Relaxed structures from a DFT study of the gas-phase reaction MoOCl4 + Si(NH2)(OSiH3)3 → MoO(NH2)Cl3 + SiCl(OSiH3)3; second reactant: a molecular model of an amino group on oxide, surface modeled: silicon oxynitride

They can include metastable forms and fragments. Learned potentials proposed many of the starting structures.

A free molecule (3 Cl, 2 H, 1 Mo, 1 N and 1 O atoms, singlet), relaxed in ωB97X-D3(BJ):
8
pbc="F F F"
Mo 0.386 -0.42 -0.077
Cl -1.069 -1.573 1.306
Cl 0.58 0.245 -2.269
Cl 0.836 -2.527 -0.902
N -0.637 1.133 0.309
H -1.611 1.29 0.077
H -0.246 1.902 0.84
O 1.762 -0.049 0.716

The reactants' complex (4 Cl, 11 H, 1 Mo, 1 N, 4 O and 4 Si atoms, singlet), relaxed in ωB97X-D3(BJ):
25
pbc="F F F"
Mo -2.785 -1.508 0.435
Cl -2.49 0.676 -0.252
Cl -2.515 -0.788 2.591
Cl -2.473 -3.67 1.15
Cl -2.291 -2.173 -1.698
O -4.418 -1.538 0.363
N -0.354 -1.596 0.591
H -0.125 -2.405 0.018
H -0.205 -1.882 1.556
Si 0.714 -0.256 0.193
O 2.229 -0.791 0.422
Si 3.72 -0.297 -0.076
H 4.687 -0.566 1.014
H 4.113 -1.047 -1.294
H 3.691 1.158 -0.38
O 0.535 0.111 -1.36
Si -0.087 1.014 -2.586
H -0.453 2.362 -2.091
H 0.976 1.138 -3.613
H -1.267 0.338 -3.169
O 0.422 0.944 1.215
Si -0.269 2.374 1.641
H 0.713 3.097 2.486
H -1.507 2.129 2.414
H -0.564 3.177 0.431
